Relaxed structures: P4/mmm Ba2Nb5O9(001) on Fd-3m C(110)

3 cells of Ba2Nb5O9(001) on 6 of C(110), with [100] along [1-1-2]; the film is strained by +4.6% and −1.4% in the plane and −0.8% along its normal. The learned potential PET-MAD placed the film on the substrate, for up to three pairs of terminations. DFT then relaxed up to 6 Å on each side of the interface, with the rest of the substrate held and the rest of the film rigid, and the same atoms of each slab alone.

The strained slab of P4/mmm Ba2Nb5O9(001) alone (6 Ba, 15 Nb and 27 O atoms), relaxed in r2SCAN+rVV10:
48
Lattice="2.5165 3.5588 0 -10.0658 7.1176 0 0 0 24" pbc="T T F"
O -1.219 1.399 6.991
O -4.575 3.772 6.991
O -1.636 4.371 6.961
O -7.929 6.144 6.991
O -4.991 6.743 6.961
O -8.346 9.116 6.961
Nb 0.055 3.202 7.084
Nb -3.299 5.577 7.084
Nb -6.655 7.949 7.083
Nb -1.22 1.398 9.007
Nb -4.574 3.772 9.008
Nb -1.634 4.375 9.015
Nb -7.931 6.143 9.007
Nb -4.991 6.749 9.015
Nb -8.345 9.12 9.015
O -2.891 2.594 9.083
O -6.247 4.967 9.083
O -9.602 7.339 9.083
Nb 0.045 3.187 11.016
Nb -3.31 5.559 11.016
Nb -6.666 7.932 11.016
O -1.634 4.37 11.148
O -4.99 6.743 11.148
O -8.345 9.116 11.148
O -1.213 1.407 11.156
O -4.569 3.779 11.156
O -7.924 6.152 11.156
Ba -2.886 2.599 12.991
Ba -6.241 4.971 12.991
Ba -9.596 7.344 12.991
O 0.041 3.183 13.143
O -3.314 5.556 13.143
O -6.669 7.928 13.143
O -1.214 1.405 15.128
Nb 0.049 3.192 15.11
O -4.569 3.777 15.128
O -1.628 4.378 15.112
Nb -3.306 5.565 15.11
O -7.924 6.15 15.128
O -4.984 6.751 15.112
Nb -6.661 7.937 15.11
O -8.339 9.123 15.112
Ba -2.881 2.602 16.897
Ba -6.236 4.974 16.897
Ba -9.591 7.347 16.897
O 0.035 3.177 17.064
O -3.32 5.55 17.064
O -6.675 7.922 17.064

The interface (6 Ba, 132 C, 12 H, 15 Nb and 27 O atoms), relaxed in r2SCAN+rVV10:
192
Lattice="2.5165 3.5588 0 -10.0658 7.1176 0 0 0 40.32" pbc="T T F"
H -0.001 1.197 6.946
H -3.775 3.25 6.947
H -1.259 3.25 6.947
H 1.258 3.25 6.947
H -5.034 4.755 6.946
H -2.518 4.755 6.946
H -0.001 4.755 6.946
H -8.808 6.809 6.947
H -6.292 6.809 6.947
H -3.775 6.809 6.947
H -7.551 8.314 6.946
H -5.034 8.314 6.946
C -2.517 1.797 7.858
C 0 1.797 7.858
C -1.258 2.65 7.858
C 1.258 2.65 7.858
C -7.55 5.356 7.858
C -5.033 5.356 7.858
C -2.517 5.356 7.858
C -6.291 6.209 7.858
C -3.775 6.209 7.858
C -1.258 6.209 7.858
C -7.55 8.915 7.858
C -6.291 9.768 7.858
C 0 0.886 9.087
C -3.775 3.561 9.086
C -1.259 3.561 9.086
C 1.258 3.561 9.086
C -5.033 4.444 9.087
C -2.517 4.444 9.087
C 0 4.444 9.087
C -8.808 7.12 9.086
C -6.292 7.12 9.086
C -3.775 7.12 9.086
C -7.55 8.003 9.087
C -5.033 8.003 9.087
C 0 1.778 10.342
C -1.259 2.669 10.342
C 1.258 2.669 10.342
C -5.033 5.337 10.342
C -2.516 5.337 10.342
C 0 5.337 10.342
C -6.292 6.227 10.342
C -3.775 6.227 10.342
C -1.259 6.227 10.342
C -7.549 8.896 10.342
C -5.033 8.896 10.342
C -6.292 9.786 10.342
C 0 0.89 11.597
C -3.775 3.559 11.597
C -1.258 3.559 11.597
C 1.258 3.559 11.597
C -5.033 4.449 11.597
C -2.517 4.449 11.597
C 0 4.449 11.597
C -8.808 7.118 11.597
C -6.291 7.118 11.597
C -3.775 7.118 11.597
C -7.549 8.007 11.597
C -5.033 8.007 11.597
C -2.516 1.779 12.855
C 0 1.779 12.855
C -3.775 2.669 12.855
C -1.258 2.669 12.855
C 1.258 2.669 12.855
C -7.549 5.338 12.855
C -5.033 5.338 12.855
C -2.517 5.338 12.855
C -8.808 6.228 12.855
C -6.291 6.228 12.855
C -3.775 6.228 12.855
C -7.549 8.897 12.855
C 0 0.89 14.113
C -3.775 3.559 14.113
C -1.258 3.559 14.113
C 1.258 3.559 14.113
C -5.033 4.449 14.113
C -2.517 4.449 14.113
C 0 4.449 14.113
C -8.808 7.118 14.113
C -6.291 7.118 14.113
C -3.775 7.118 14.113
C -7.549 8.007 14.113
C -5.033 8.007 14.113
C -2.516 1.779 15.371
C 0 1.779 15.371
C -3.775 2.669 15.371
C -1.258 2.669 15.371
C 1.258 2.669 15.371
C -7.549 5.338 15.371
C -5.033 5.338 15.371
C -2.517 5.338 15.371
C -8.808 6.228 15.371
C -6.291 6.228 15.371
C -3.775 6.228 15.371
C -7.549 8.897 15.371
C 0 0.89 16.63
C -3.775 3.559 16.63
C -1.258 3.559 16.63
C 1.258 3.559 16.63
C -5.033 4.449 16.63
C -2.517 4.449 16.63
C 0 4.449 16.63
C -8.808 7.118 16.63
C -6.291 7.118 16.63
C -3.775 7.118 16.63
C -7.549 8.007 16.63
C -5.033 8.007 16.63
C 0 1.777 17.884
C -1.258 2.659 17.881
C 1.26 2.661 17.88
C -7.548 5.346 17.882
C -5.031 5.346 17.885
C -2.516 5.341 17.889
C 0 5.335 17.889
C -6.29 6.229 17.888
C -3.774 6.229 17.89
C -1.258 6.223 17.886
C -7.548 8.897 17.884
C -6.292 9.783 17.881
C -0.002 0.86 19.154
C -3.774 3.589 19.178
C -1.256 3.583 19.179
C 1.261 3.577 19.16
C -5.034 4.419 19.18
C -2.515 4.418 19.175
C 0.007 4.41 19.165
C -8.809 7.146 19.163
C -6.29 7.148 19.169
C -3.778 7.145 19.17
C -7.551 7.971 19.168
C -5.034 7.984 19.164
C -1.256 2.527 20.209
C -7.552 5.45 20.243
C -5.03 5.465 20.221
C -1.257 6.111 20.229
C -7.555 8.99 20.248
C -2.512 1.834 20.319
C -0.003 1.844 20.306
C 1.264 2.559 20.253
C -2.511 5.437 20.271
C -6.29 6.151 20.307
C -3.782 6.159 20.317
C -6.294 9.695 20.271
Ba -0.187 0.22 22.706
Ba -5.011 7.592 22.806
Ba -1.451 5.422 23.113
O -1.191 2.549 23.392
O -4.186 4.941 23.383
O -7.682 6.993 23.374
O 0.674 1.317 25.187
Nb -0.908 2.687 25.228
Nb -4.47 4.79 25.212
Nb -7.64 7.403 25.19
O -6.529 8.925 25.247
O 0.197 4.232 25.271
O -5.967 6.097 25.306
O -3.016 6.767 25.251
O -2.646 3.734 25.368
O -0.99 2.438 27.209
O -4.309 4.931 27.222
O -7.76 7.183 27.182
Ba 1.98 3.157 27.271
Ba -1.422 5.502 27.297
Ba -4.776 7.847 27.275
O 0.684 1.317 29.171
O -2.672 3.689 29.171
O 0.266 4.282 29.187
O -6.027 6.062 29.171
O -3.089 6.654 29.187
O -6.444 9.027 29.187
Nb -0.99 2.505 29.306
Nb -4.346 4.878 29.306
Nb -7.701 7.25 29.306
O 1.942 3.096 31.243
O -1.413 5.468 31.243
O -4.768 7.841 31.243
Nb 0.69 1.315 31.323
Nb -2.666 3.687 31.323
Nb 0.26 4.277 31.342
Nb -6.021 6.06 31.323
Nb -3.095 6.65 31.342
Nb -6.45 9.023 31.342
Nb -0.984 2.517 33.259
Nb -4.339 4.889 33.259
Nb -7.695 7.262 33.259
O 0.683 1.315 33.392
O -2.672 3.687 33.392
O 0.261 4.276 33.362
O -6.027 6.06 33.392
O -3.095 6.648 33.362
O -6.45 9.021 33.362

The strained slab of P4/mmm Ba2Nb5O9(001) alone (6 Ba, 15 Nb and 27 O atoms), relaxed in r2SCAN+rVV10:
48
Lattice="2.5165 3.5588 0 -10.0658 7.1176 0 0 0 24" pbc="T T F"
O -0.983 2.365 6.956
O -4.337 4.741 6.955
O -7.693 7.116 6.955
Ba 1.972 2.985 7.09
Ba -1.383 5.359 7.091
Ba -4.739 7.729 7.091
O 0.708 1.199 8.883
Nb -0.967 2.388 8.89
O -2.647 3.571 8.882
O 0.283 4.155 8.874
Nb -4.323 4.76 8.89
O -6.003 5.944 8.881
O -3.072 6.529 8.874
Nb -7.679 7.132 8.89
O -6.427 8.902 8.874
O -0.975 2.378 10.856
O -4.33 4.752 10.856
O -7.684 7.124 10.856
Ba 1.965 2.974 11.031
Ba -1.39 5.346 11.031
Ba -4.747 7.719 11.031
O 0.703 1.192 12.848
O -2.653 3.564 12.848
O -6.008 5.937 12.848
O 0.285 4.156 12.864
O -3.07 6.529 12.864
O -6.425 8.902 12.864
Nb -0.971 2.38 12.983
Nb -4.327 4.753 12.983
Nb -7.682 7.125 12.983
O 1.961 2.97 14.92
O -1.394 5.343 14.92
O -4.749 7.716 14.92
Nb 0.708 1.19 14.999
Nb -2.647 3.562 14.999
Nb 0.279 4.152 15.019
Nb -6.002 5.935 14.999
Nb -3.076 6.525 15.019
Nb -6.431 8.897 15.019
Nb -0.965 2.391 16.935
Nb -4.32 4.764 16.935
Nb -7.676 7.136 16.935
O 0.28 4.151 17.039
O -3.076 6.523 17.039
O -6.431 8.896 17.039
O 0.702 1.19 17.068
O -2.653 3.562 17.068
O -6.009 5.935 17.068
